Relaxed structures: amorphous Zr70Sr30 oxide

A learned potential made each cell by melting and quenching, and DFT then relaxed it at 0 K.

A cell of the glass, with its volume free (O63Sr11Zr26), relaxed in r2SCAN+rVV10:
100
Lattice="11.1741 0 0 0 11.1741 0 0 0 11.1741" pbc="T T T"
O 3.393 9.153 0.207
Zr 2.901 5.335 0.359
Zr 0.295 7.587 0.408
Zr 1.869 10.414 0.381
O 7.803 0.228 0.54
Sr 0.504 2.211 0.7
O 7.488 6.5 0.699
Sr 4.392 2.153 0.844
O 4.641 6.432 0.792
Sr 8.153 2.493 1.016
O 10.909 11.053 0.992
Zr 5.144 8.511 1.145
O 6.126 3.997 1.304
Zr 9.253 5.348 1.259
O 7.222 8.901 1.408
O 5.272 10.678 1.493
O 2.576 0.598 1.745
O 1.603 6.364 1.833
O 0.973 8.948 1.788
O 10.172 3.706 1.94
O 9.928 7.248 1.927
O 3.382 4.206 2.031
Zr 7.153 10.897 2.529
Zr 5.103 5.169 2.792
O 6.025 7.131 2.884
Zr 8.111 7.632 2.922
O 3.99 8.789 2.879
O 8.899 9.886 3.106
Zr 11.008 10.47 3.122
O 7.822 1.416 3.212
O 4.797 1.594 3.164
O 8.345 5.603 3.173
Zr 2.234 7.765 3.157
Zr 3.841 10.957 3.181
Sr 1.2 4.303 3.332
O 0.202 1.141 3.756
O 1.905 9.932 3.757
O 3.75 6.414 3.884
O 5.845 10.117 4.15
O 5.429 4.084 4.382
Zr 5.288 8.075 4.595
Sr 8.531 3.468 4.714
O 1.297 7.326 4.848
O 7.482 8.06 4.845
O 10.758 9.631 4.935
O 3.644 0.426 5.107
Zr 4.455 2.332 5.078
O 2.495 2.986 5.086
O 10.967 3.834 5.216
Zr 0.584 1.979 5.645
O 3.637 8.913 5.712
Zr 1.426 9.353 5.679
Sr 8.425 10.557 5.712
Sr 3.649 5.36 6.147
O 9.839 1.405 6.234
Sr 10.831 6.114 6.172
O 5.524 6.886 6.237
O 1.419 0.094 6.319
O 5.842 1.147 6.374
Zr 4.696 10.562 6.533
O 8.444 5.846 6.648
Zr 7.345 7.548 6.918
O 4.594 3.295 6.992
O 9.138 8.606 7.032
O 6.278 9.438 7.055
O 8.164 3.276 7.306
O 0.977 8.979 7.64
O 1.818 5.238 7.774
O 0.782 1.936 7.867
Zr 6.284 2.526 7.987
Zr 9.638 1.947 8.198
O 3.511 10.591 8.163
Zr 1.326 11.149 8.361
Zr 8.456 4.968 8.498
O 7.807 1.142 8.641
O 10.491 6.69 8.568
Zr 10.289 8.739 8.613
O 10.243 3.949 8.651
O 10.457 10.938 8.699
Sr 3.017 2.903 8.809
O 6.475 4.445 8.861
O 7.559 6.87 8.985
Sr 3.186 8.256 9.098
Zr 0.577 5.194 9.298
O 8.252 9.707 9.448
O 5.217 1.881 9.552
Sr 6.106 10.853 9.705
O 0.962 9.265 10.12
O 1.974 0.771 10.172
O 1.837 6.676 10.344
O 5.748 8.489 10.341
O 9.86 1.733 10.391
O 4.28 4.418 10.389
O 1.632 3.951 10.633
Zr 7.735 8.105 10.599
O 8.24 4.444 10.701
O 9.834 8.541 10.741
Zr 9.466 10.976 10.67
Zr 6.194 5.117 10.801
O 10.681 5.771 11.085

A cell of the glass, with its volume free (O63Sr11Zr26), relaxed in r2SCAN+rVV10:
100
Lattice="11.1874 0 0 0 11.1874 0 0 0 11.1874" pbc="T T T"
Zr 3.687 9.181 0.071
Zr 8.81 5.017 0.272
Zr 4.252 1.204 0.353
O 2.212 1.509 0.43
O 7.616 3.275 0.664
Zr 5.678 4.165 0.762
O 6.951 5.741 0.776
O 5.505 8.547 0.818
O 2.816 7.5 0.91
Zr 9.579 8.928 0.97
O 9.425 6.835 1.055
Zr 6.682 10.255 1.091
O 10.294 10.846 1.131
O 11.072 2.311 1.24
O 1.927 9.92 1.205
Zr 0.826 0.51 1.678
Zr 2.904 5.492 1.655
O 4.658 10.867 1.655
O 4.867 2.557 1.894
O 0.886 6.239 1.946
O 7.673 0.761 2.034
O 9.483 4.431 2.269
O 4.87 5.135 2.374
O 7.905 9.245 2.36
Zr 8.142 2.635 2.527
Zr 1.691 8.282 2.488
Sr 6.49 7.151 2.704
O 10.867 8.479 2.829
Zr 10.232 6.26 2.909
O 2.608 3.939 3.028
O 2.851 6.757 3.44
O 0.748 0.58 3.582
Sr 0.385 3.113 3.758
O 6.737 3.195 3.847
Zr 4.432 3.561 3.776
Sr 9.253 10.787 3.815
O 8.505 6.741 3.915
O 2.808 9.268 3.97
O 9.293 2.234 4.132
Sr 5.005 11.082 4.283
O 5.515 8.534 4.61
O 10.83 5.799 4.803
O 4.642 5.29 4.944
Zr 3.662 7.667 4.967
O 3.932 2.011 5.085
O 7.342 0.538 5.423
Zr 7.9 2.568 5.62
Sr 1.252 10.33 5.556
Zr 9.06 6.514 5.821
O 10.314 0.05 6.049
O 1.22 2.724 6.063
O 8.463 8.785 6.1
O 8.636 4.536 6.304
O 2.169 7.987 6.363
Zr 6.395 8.47 6.484
O 6.272 3.257 6.738
Sr 1.203 5.319 6.675
Zr 5.49 5.169 6.763
O 7.12 6.578 6.8
O 4.681 7.134 6.889
Zr 3.01 2.175 6.999
O 4.58 9.757 6.988
O 9.05 1.935 7.142
Zr 8.531 10.963 7.106
O 3.613 4.153 7.236
Zr 11.1 1.74 7.404
O 1.68 0.561 7.476
O 10.204 6.458 7.546
O 11.001 3.765 7.89
O 4.598 1.36 8.055
Zr 3.225 8.077 8.141
O 7.012 9.513 8.102
Zr 9.32 4.618 8.347
O 7.082 0.818 8.361
O 9.755 10.671 8.618
Zr 6.223 2.65 8.701
O 2.572 6.2 8.703
Zr 5.348 10.736 8.721
O 5.531 4.859 8.798
Sr 9.144 8.316 8.847
O 2.265 2.915 9.054
O 8.001 3.339 9.292
Zr 3.471 4.506 9.422
O 4.744 8.701 9.444
O 11.017 1.638 9.511
O 8.507 6.054 9.676
O 2.184 8.675 9.687
Sr 0.877 10.616 9.732
Sr 6.26 6.992 10.091
O 3.659 10.945 10.135
Sr 8.764 0.978 10.409
O 4.906 2.909 10.39
O 10.502 4.46 10.405
Sr 0.789 6.665 10.482
O 10.725 8.649 10.581
O 6.095 0.39 10.697
Zr 0.786 2.969 10.686
O 8.041 9.513 10.916
O 2.046 4.569 11.14
O 4.351 5.47 11.099

A cell of the glass, with its volume free (O63Sr11Zr26), relaxed in r2SCAN+rVV10:
100
Lattice="11.2811 0 0 0 11.2811 0 0 0 11.2811" pbc="T T T"
Sr 11.216 3.802 0.132
O 3.104 9.619 0.114
O 0.05 9.952 0.37
O 8.939 3.139 0.455
Sr 2.653 1.117 0.628
O 1.405 7.399 0.604
Zr 5.047 10.118 0.573
O 4.932 6.364 0.679
O 0.163 1.304 0.789
O 2.591 3.882 0.886
Zr 2.784 5.963 1.008
Sr 9.973 7.659 1.024
O 7.512 6.996 1.154
O 6.235 3.949 1.508
Zr 2.076 9 1.855
Zr 8.246 3.182 2.204
O 6.297 10.316 2.152
Zr 10.913 11.11 2.21
Zr 6.242 5.946 2.266
O 9.181 9.995 2.261
O 1.068 5.173 2.462
O 3.929 9.807 2.481
O 1.616 10.912 2.497
O 9.396 1.339 2.673
O 6.769 1.759 2.705
O 2.739 7.202 2.801
O 3.609 2.153 2.947
O 0.301 8.506 2.916
O 4.281 4.959 3.041
Zr 7.813 11.261 3.106
Zr 2.126 3.585 3.239
Zr 5.347 3.105 3.314
O 9.797 6.478 3.341
O 9.675 3.718 3.526
O 5.493 7.318 3.593
O 7.226 4.634 3.695
Zr 0.516 6.656 3.741
O 0.837 2.262 3.926
Zr 5.28 9.367 3.901
Sr 9.332 8.617 4.371
O 7.28 9.718 4.379
O 10.657 11.117 4.408
Sr 2.82 0.327 4.536
Zr 3.823 6.425 4.54
Zr 10.14 1.946 4.607
Zr 8.938 5.248 4.935
O 2.665 4.393 5.009
O 3.567 8.697 4.999
O 8.105 0.956 5.052
O 5.179 10.964 5.196
O 5.194 3.129 5.319
O 1.936 6.76 5.344
O 7.885 6.983 5.321
O 10.974 5.555 5.371
O 0.107 8.65 5.815
O 9.366 3.335 5.975
Zr 7.009 10.801 6.207
O 4.863 6.493 6.289
Zr 2.086 8.621 6.398
Zr 10.76 10.464 6.438
O 10.875 1.284 6.624
O 1.664 10.652 6.572
O 8.886 9.956 6.659
Zr 3.743 3.305 6.777
O 3.272 1.363 6.946
Sr 7.082 2.898 6.89
Zr 1.097 5.338 6.861
Zr 6.744 7.002 7.014
O 1.317 3.193 7.225
O 7.906 5.286 7.162
O 6.442 9.024 7.17
O 3.022 5.025 7.622
Zr 10.41 3.031 7.753
O 1.463 7.116 7.836
O 6.822 0.533 7.947
Zr 1.482 1.085 7.868
O 10.751 4.98 8.091
O 3.314 8.776 8.101
O 5.035 3.178 8.254
Zr 3.59 6.74 8.442
Sr 4.49 10.957 8.531
O 11.087 10.514 8.569
O 8.741 3.211 8.807
O 5.497 6.58 8.872
Sr 8.118 9.75 8.996
O 8.028 7.317 9.089
Zr 8.81 5.339 9.228
O 0.04 2.02 9.31
O 2.219 0.408 9.537
Sr 1.401 8.791 9.832
O 3.029 6.076 10.227
Sr 7.342 1.907 10.306
O 7.101 5.055 10.28
Zr 10.821 0.288 10.371
Sr 4.806 4.185 10.439
O 8.915 0.173 10.494
O 6.113 9.073 10.509
Zr 6.558 7.037 10.586
O 10.031 5.813 10.689
O 5.033 0.602 11.015

A cell of the glass, with its volume free (O63Sr11Zr26), relaxed in r2SCAN+rVV10:
100
Lattice="11.2751 0 0 0 11.2751 0 0 0 11.2751" pbc="T T T"
O 2.684 5.179 0.325
Sr 1.889 8.922 0.344
Sr 8.968 6.651 0.507
O 6.372 8.671 0.615
O 6.418 0.031 0.737
O 9.028 0.444 0.884
Zr 2.15 1.22 0.879
Zr 7.196 1.976 0.911
O 8.904 3.068 0.88
Zr 4.364 3.956 0.859
Zr 8.128 9.899 0.904
Zr 5.065 7.103 1.275
O 3.479 11.195 1.548
O 11.096 5.579 1.68
O 3.106 2.763 1.978
O 9.164 8.688 2.142
Zr 5.236 10.225 2.077
O 0.647 1.76 2.158
O 5.745 2.94 2.164
O 3.933 8.61 2.199
Zr 9.883 1.876 2.288
O 4.547 5.387 2.32
O 0.846 9.312 2.431
O 8.405 6.039 2.76
O 7.863 1.706 2.945
O 6.193 7.345 3
O 7.178 9.978 2.995
O 9.957 0.124 3.575
Zr 4.39 2.079 3.593
Zr 10.202 5.558 3.563
O 10.349 3.361 3.656
Zr 10.651 9.339 3.667
O 5.032 0.06 3.755
Sr 6.593 4.703 3.79
Zr 7.878 7.944 3.758
Sr 2.576 10.132 3.858
Zr 1.381 2.787 4.069
Sr 3.031 6.087 4.072
O 10.042 7.447 4.243
Zr 7.935 0.22 4.318
O 2.582 1.201 4.268
O 3.129 3.728 4.39
O 0.592 5.156 4.944
O 5.599 2.57 5.024
O 8.789 9.661 5.064
O 8.889 4.979 5.218
O 0.627 9.385 5.269
O 5.129 5.835 5.458
O 0.363 2.301 5.663
O 7.036 7.746 5.703
O 3.642 8.9 5.659
O 8.936 1.591 5.763
Zr 9.909 3.391 5.899
O 6.944 0.02 6.07
Sr 4.538 0.073 6.355
Zr 4.96 7.568 6.429
Sr 11.007 0.132 6.451
Sr 4.429 3.838 6.646
O 2.672 6.78 6.561
Zr 1.042 5.59 6.941
Zr 7.755 9.449 6.864
O 2.121 10.81 6.876
Zr 1.836 8.75 6.951
O 2.143 3.951 7.056
Sr 7.83 5.9 7.36
O 5.827 9.305 7.436
O 8.419 3.451 7.478
O 0.249 7.392 7.547
Zr 7.769 1.451 7.554
O 10.827 4.21 7.695
O 5.824 1.716 7.927
O 8.765 10.963 7.927
O 8.717 8.043 7.993
O 3.065 1.689 8.08
O 5.058 6.728 8.284
O 0.155 9.884 8.547
O 0.522 1.454 8.616
Zr 1.683 3.128 8.797
O 2.693 9.107 8.761
Zr 2.106 11.19 8.873
Zr 10.411 8.277 9.049
O 4.065 3.968 9.137
O 1.761 5.468 9.164
Zr 9.505 3.662 9.345
Zr 4.584 1.92 9.486
O 8.423 1.924 9.538
O 8.797 5.401 9.683
Zr 3.8 5.927 9.675
Sr 5.113 9.183 9.679
O 3.999 0.014 9.815
Sr 10.164 0.24 10.001
O 0.069 3.672 10.353
O 2.736 2.416 10.636
O 0.014 7.222 10.607
O 9.165 9.183 10.6
O 3.79 7.601 10.914
O 1.253 11.179 10.876
O 5.717 2.709 10.977
Zr 0.792 5.387 11.135
O 5.34 5.561 11.117

A cell of the glass, with its volume free (O63Sr11Zr26), relaxed in r2SCAN+rVV10:
100
Lattice="11.3649 0 0 0 11.3649 0 0 0 11.3649" pbc="T T T"
O 2.937 0.244 0.097
O 10.332 7.718 0.083
Zr 3.427 9.682 0.137
O 10.892 5.243 0.355
O 7.057 8.376 0.409
O 11.144 2.509 0.594
Zr 0.885 0.716 0.744
Sr 5.691 1.184 0.717
O 1.251 9.685 0.706
Zr 1.145 4.006 0.776
O 8.174 1.115 0.902
O 6.31 3.518 0.902
O 3.284 4.908 0.965
O 5.158 10.321 1.002
Sr 8.898 3.586 1.505
O 10.515 11.087 1.522
O 2.1 2.359 1.578
O 4.085 8.132 1.581
Zr 10.836 6.671 1.903
Zr 5.984 8.845 2.048
Zr 2.84 6.579 2.128
O 1.03 5.204 2.448
O 1.141 7.74 2.451
Zr 8.781 0.547 2.635
O 1.471 0.041 2.739
O 10.007 8.449 2.678
Zr 0.35 9.662 2.719
O 7.523 10.223 2.737
O 4.551 1.454 2.902
Sr 5.001 3.91 2.912
O 9.662 5.53 2.973
Zr 2.7 1.557 3.432
O 7.17 7.668 3.405
O 7.326 4.201 3.555
O 3.859 5.955 3.617
O 9.792 2.134 3.683
O 7.354 1.389 3.88
Zr 8.068 5.94 4.241
Zr 8.578 9.044 4.2
O 4.721 9.241 4.219
O 9.946 10.667 4.21
Sr 0.011 4.286 4.603
O 1.141 9.309 4.596
O 3.111 3.128 4.735
Sr 5.668 0.109 4.83
O 0.906 1.94 4.946
Zr 8.011 2.879 5.071
O 3.111 0.309 5.181
Zr 10.632 0.899 5.323
O 9.245 7.464 5.262
Zr 2.949 9.619 5.358
O 9.061 4.644 5.526
O 6.453 6.268 5.596
O 7.213 9.516 5.634
Zr 5.742 8.136 5.784
Sr 3.751 5.257 5.956
O 3.672 7.707 6.098
O 6.555 3.475 6.342
O 9.337 1.946 6.394
O 0.978 5.714 6.389
Zr 2.411 1.975 6.491
Sr 11.319 7.954 6.522
O 4.613 9.88 6.996
O 11.352 0.175 7.062
O 6.284 0.861 7.136
O 1.942 9.266 7.173
O 3.89 3.051 7.361
Sr 7.84 5.422 7.436
O 1.054 3.081 7.624
O 5.669 7.629 7.899
O 2.713 0.598 7.969
Zr 5.757 2.626 8.024
Zr 3.572 8.298 8.145
Zr 0.91 5.059 8.24
O 2.927 6.305 8.488
Zr 1.12 10.806 8.548
Zr 5.716 10.855 8.478
Sr 10.287 2.204 8.68
O 10.27 4.664 8.74
O 7.268 3.579 9.046
O 0.172 6.881 9.068
O 8.277 7.099 9.191
O 7.277 9.939 9.31
O 10.997 9.633 9.419
O 5.294 1.126 9.546
O 2.31 9.346 9.621
Sr 2.968 2.092 9.798
O 4.66 3.93 9.767
Zr 6.568 8.03 9.812
O 4.726 9.234 9.772
O 0.67 0.824 10.007
O 1.783 4.317 10.144
Zr 9.762 6.081 10.154
Zr 3.496 5.576 10.352
O 5.435 6.355 10.523
Zr 0.715 8.298 10.487
Zr 6.477 4.538 10.664
O 8.291 5.223 11.207
O 2.354 7.153 11.201
Sr 9.024 9.94 11.168

A cell of the glass, with its volume free (O64Sr12Zr26), relaxed in r2SCAN+rVV10:
102
Lattice="11.3548 0 0 0 11.3548 0 0 0 11.3548" pbc="T T T"
Zr 4.375 5.958 0.176
O 8.616 8.636 0.155
O 6.66 10.556 0.312
O 5.653 7.524 0.419
O 0.087 10.234 0.358
O 2.136 1.116 0.656
O 3.237 4.26 0.704
O 0.185 7.202 0.754
O 3.906 9.688 0.782
O 4.835 1.893 0.851
O 8.393 5.282 0.98
O 10.952 1.745 1.386
O 8.058 2.401 1.44
Zr 1.558 5.345 1.449
Zr 3.837 0.167 1.512
Zr 6.024 9.059 1.635
O 5.538 4.854 1.692
O 3.078 6.63 2.013
Sr 1.526 8.894 2.008
Zr 4.188 3.375 2.343
Zr 7.4 4.201 2.265
Sr 9.618 6.769 2.415
Zr 1.245 1.366 2.63
O 1.816 3.433 2.567
O 2.304 11.008 2.836
Zr 9.438 1.697 2.857
O 7.571 8.336 2.945
O 5.291 10.666 2.878
O 9.393 3.754 3.156
O 8.045 0.303 3.33
O 3.949 1.568 3.313
O 5.061 7.917 3.254
O 0.757 5.716 3.373
O 10.932 0.304 3.537
O 6.112 2.934 3.488
O 10.89 8.487 3.618
Zr 6.197 0.927 3.733
O 3.625 4.599 4.026
O 7.539 5.411 3.98
Zr 3.495 6.789 3.99
O 2.231 8.3 4.294
Zr 6.643 7.176 4.365
Sr 8.972 9.716 4.548
O 1.271 2.007 4.616
Zr 1.578 4.098 4.613
Zr 0.344 7.29 4.926
O 9.882 6.224 5.039
Sr 3.439 10.37 5.004
O 9.581 2.045 5.072
Zr 9.279 4.244 5.137
Zr 11.174 0.771 5.54
O 2.085 6.127 5.594
O 4.903 6.906 5.623
O 6.108 0.785 5.666
Sr 4.641 2.902 5.719
O 11.248 4.174 5.869
O 7.4 8.126 5.922
O 2.451 3.71 6.475
O 1.27 10.748 6.527
O 3.612 0.893 6.605
O 9.956 10.815 6.576
O 11.127 8.067 6.708
O 8.102 4.027 6.752
O 5.113 9.779 6.999
O 4.916 4.699 7.16
Zr 3.349 5.803 7.193
O 0.157 1.748 7.283
Zr 5.857 7.934 7.422
Sr 9.343 6.478 7.519
Zr 5.355 0.334 7.714
Zr 0.8 3.653 7.756
Zr 11.23 9.704 7.843
Zr 2.129 0.746 7.944
Sr 8.909 1.689 7.891
O 7.029 6.283 8.129
O 4.021 7.408 8.196
O 5.615 2.357 8.266
Zr 6.564 4.281 8.331
O 1.989 5.236 8.575
O 10.797 4.703 8.701
O 7.161 0.139 8.85
O 3.815 0.193 9.104
O 1.641 2.303 9.206
O 6.609 8.645 9.202
O 9.674 9.677 9.212
O 1.069 10.871 9.204
O 0.728 8.247 9.36
O 7.87 3.48 9.594
Sr 3.122 9.043 9.843
Zr 0.629 6.13 9.89
O 9.971 6.794 9.902
Zr 7.737 9.935 10.042
O 10.029 1.306 10.098
O 5.324 4.939 10.073
Sr 3.724 2.842 10.152
Sr 7.55 6.563 10.537
Zr 0.346 0.664 10.856
Sr 6.842 1.648 10.873
O 2.545 6.567 10.86
Zr 10.521 8.559 10.869
Sr 9.758 3.592 11.061
O 0.494 4.663 11.295
